Relaxed crystal structures

Bi25O38 (P1), relaxed in r2SCAN+rVV10:
{"group": "P1", "cell": {"a": 8.815, "b": 8.906, "c": 14.42, "alpha": 90.61, "beta": 90.09, "gamma": 109.72}, "sites": [["Bi", "1a", 0, 0, 0], ["Bi", "1a", 0.0047, 0.3275, 0.1815], ["Bi", "1a", 0.0629, 0.9572, 0.2638], ["Bi", "1a", 0.0766, 0.6236, 0.5683], ["Bi", "1a", 0.1397, 0.1853, 0.6676], ["Bi", "1a", 0.1766, 0.5395, 0.8162], ["Bi", "1a", 0.2433, 0.7621, 0.0898], ["Bi", "1a", 0.2911, 0.6622, 0.3355], ["Bi", "1a", 0.3281, 0.0441, 0.4789], ["Bi", "1a", 0.3334, 0.3789, 0.0089], ["Bi", "1a", 0.3468, 0.0324, 0.8417], ["Bi", "1a", 0.4051, 0.2954, 0.2646], ["Bi", "1a", 0.4908, 0.8289, 0.6567], ["Bi", "1a", 0.5122, 0.5057, 0.498], ["Bi", "1a", 0.5508, 0.4495, 0.75], ["Bi", "1a", 0.5793, 0.7816, 0.9197], ["Bi", "1a", 0.5868, 0.1351, 0.072], ["Bi", "1a", 0.6402, 0.6912, 0.1592], ["Bi", "1a", 0.6519, 0.0296, 0.3177], ["Bi", "1a", 0.743, 0.2413, 0.5883], ["Bi", "1a", 0.8093, 0.1936, 0.8378], ["Bi", "1a", 0.8397, 0.5432, 0.3335], ["Bi", "1a", 0.85, 0.5355, 0.9923], ["Bi", "1a", 0.8569, 0.8922, 0.4995], ["Bi", "1a", 0.9121, 0.7827, 0.7628], ["O", "1a", 0.0164, 0.831, 0.5876], ["O", "1a", 0.0191, 0.8471, 0.1024], ["O", "1a", 0.0306, 0.3404, 0.721], ["O", "1a", 0.0633, 0.0211, 0.7761], ["O", "1a", 0.0704, 0.6359, 0.4131], ["O", "1a", 0.0812, 0.0148, 0.4158], ["O", "1a", 0.0881, 0.5485, 0.0344], ["O", "1a", 0.1299, 0.7056, 0.7311], ["O", "1a", 0.1468, 0.6952, 0.2279], ["O", "1a", 0.1503, 0.228, 0.1076], ["O", "1a", 0.2098, 0.4055, 0.2859], ["O", "1a", 0.2625, 0.0769, 0.9696], ["O", "1a", 0.3174, 0.7469, 0.5429], ["O", "1a", 0.3394, 0.2728, 0.7895], ["O", "1a", 0.341, 0.7819, 0.9072], ["O", "1a", 0.3796, 0.9536, 0.3541], ["O", "1a", 0.3849, 0.5787, 0.7198], ["O", "1a", 0.4002, 0.5978, 0.0965], ["O", "1a", 0.4559, 0.2731, 0.413], ["O", "1a", 0.5161, 0.3456, 0.0893], ["O", "1a", 0.5197, 0.3488, 0.6024], ["O", "1a", 0.5348, 0.8395, 0.2267], ["O", "1a", 0.5612, 0.5404, 0.9093], ["O", "1a", 0.5704, 0.5246, 0.286], ["O", "1a", 0.5806, 0.031, 0.5373], ["O", "1a", 0.5796, 0.1451, 0.9102], ["O", "1a", 0.6347, 0.2074, 0.232], ["O", "1a", 0.6438, 0.7213, 0.5978], ["O", "1a", 0.6605, 0.2017, 0.7252], ["O", "1a", 0.6989, 0.8887, 0.7979], ["O", "1a", 0.7035, 0.8947, 0.0435], ["O", "1a", 0.7589, 0.5622, 0.4683], ["O", "1a", 0.8221, 0.2772, 0.0435], ["O", "1a", 0.8472, 0.7738, 0.2975], ["O", "1a", 0.8776, 0.4537, 0.8589], ["O", "1a", 0.8968, 0.0862, 0.2363], ["O", "1a", 0.8968, 0.0841, 0.6001], ["O", "1a", 0.9521, 0.7795, 0.9107]]}

Bi13O20 (I23), relaxed in r2SCAN+rVV10:
{"group": "I23", "cell": {"a": 10.237}, "sites": [["Bi", "2a", 0, 0, 0], ["Bi", "24f", 0.0149, 0.1759, 0.6782], ["O", "8c", 0.1194, 0.1194, 0.1194], ["O", "8c", 0.3137, 0.3137, 0.3137], ["O", "24f", 0.0093, 0.3661, 0.2548]]}

Bi13O20 (P23), relaxed in r2SCAN+rVV10:
{"group": "P23", "cell": {"a": 10.237}, "sites": [["Bi", "1a", 0, 0, 0], ["Bi", "1b", 0.5, 0.5, 0.5], ["Bi", "12j", 0.0161, 0.1767, 0.6762], ["Bi", "12j", 0.5104, 0.6745, 0.1808], ["O", "4e", 0.1127, 0.1127, 0.1127], ["O", "4e", 0.6268, 0.6268, 0.6268], ["O", "4e", 0.3187, 0.3187, 0.3187], ["O", "4e", 0.8164, 0.8164, 0.8164], ["O", "12j", 0.0101, 0.3652, 0.2545], ["O", "12j", 0.5102, 0.8665, 0.755]]}

Ba3Bi4 (Cmcm), relaxed in r2SCAN+rVV10:
{"group": "Cmcm", "cell": {"a": 4.95, "b": 12.77, "c": 17.391}, "sites": [["Ba", "4c", 0, 0.049, 0.25], ["Ba", "8f", 0, 0.3241, 0.0965], ["Bi", "4a", 0, 0, 0], ["Bi", "4c", 0, 0.7713, 0.25], ["Bi", "8f", 0, 0.3869, 0.6066]]}
